Relaxed crystal structures

ZrSiS (P4/nmm), relaxed in r2SCAN:
{"group": "P4/nmm", "origin": 2, "cell": {"a": 3.55, "c": 8.144}, "sites": [["Zr", "2c", 0.25, 0.25, 0.2685], ["Si", "2a", 0.75, 0.25, 0], ["S", "2c", 0.25, 0.25, 0.6228]]}

YFeSi (P4/nmm), no spin, relaxed in r2SCAN:
{"group": "P4/nmm", "origin": 2, "cell": {"a": 4.039, "c": 6.461}, "sites": [["Y", "2c", 0.25, 0.25, 0.3118], ["Fe", "2a", 0.75, 0.25, 0], ["Si", "2c", 0.25, 0.25, 0.8248]]}

TiSiS (P4/nmm), relaxed in r2SCAN:
{"group": "P4/nmm", "origin": 2, "cell": {"a": 3.415, "c": 7.654}, "sites": [["Ti", "2c", 0.25, 0.25, 0.2691], ["Si", "2a", 0.75, 0.25, 0], ["S", "2c", 0.25, 0.25, 0.6219]]}

NbSiSb (P4/nmm), relaxed in r2SCAN:
{"group": "P4/nmm", "origin": 2, "cell": {"a": 3.655, "c": 8.214}, "sites": [["Nb", "2c", 0.25, 0.25, 0.2391], ["Si", "2a", 0.75, 0.25, 0], ["Sb", "2c", 0.25, 0.25, 0.6165]]}

NbSiP (P4/nmm), relaxed in r2SCAN:
{"group": "P4/nmm", "origin": 2, "cell": {"a": 3.429, "c": 7.754}, "sites": [["Nb", "2c", 0.25, 0.25, 0.2641], ["Si", "2a", 0.75, 0.25, 0], ["P", "2c", 0.25, 0.25, 0.608]]}

TiSiP (P4/nmm), relaxed in r2SCAN:
{"group": "P4/nmm", "origin": 2, "cell": {"a": 3.387, "c": 7.706}, "sites": [["Ti", "2c", 0.25, 0.25, 0.271], ["Si", "2a", 0.75, 0.25, 0], ["P", "2c", 0.25, 0.25, 0.6129]]}

ScVSi (P4/nmm), relaxed in r2SCAN:
{"group": "P4/nmm", "origin": 2, "cell": {"a": 3.722, "c": 7.176}, "sites": [["Sc", "2c", 0.25, 0.25, 0.3507], ["V", "2a", 0.75, 0.25, 0], ["Si", "2c", 0.25, 0.25, 0.7589]]}

ScCrSi (P4/nmm), relaxed in r2SCAN:
{"group": "P4/nmm", "origin": 2, "cell": {"a": 3.86, "c": 6.866}, "sites": [["Sc", "2c", 0.25, 0.25, 0.3406], ["Cr", "2a", 0.75, 0.25, 0], ["Si", "2c", 0.25, 0.25, 0.7561]]}

MgCoSi (P4/nmm), relaxed in r2SCAN:
{"group": "P4/nmm", "origin": 2, "cell": {"a": 3.785, "c": 6.053}, "sites": [["Mg", "2c", 0.25, 0.25, 0.3284], ["Co", "2a", 0.75, 0.25, 0], ["Si", "2c", 0.25, 0.25, 0.7913]]}

TiVSi (P4/nmm), relaxed in r2SCAN:
{"group": "P4/nmm", "origin": 2, "cell": {"a": 3.524, "c": 6.938}, "sites": [["Ti", "2c", 0.25, 0.25, 0.3619], ["V", "2a", 0.75, 0.25, 0], ["Si", "2c", 0.25, 0.25, 0.7381]]}

TiCrSi (P4/nmm), relaxed in r2SCAN:
{"group": "P4/nmm", "origin": 2, "cell": {"a": 3.567, "c": 6.798}, "sites": [["Ti", "2c", 0.25, 0.25, 0.3562], ["Cr", "2a", 0.75, 0.25, 0], ["Si", "2c", 0.25, 0.25, 0.7364]]}
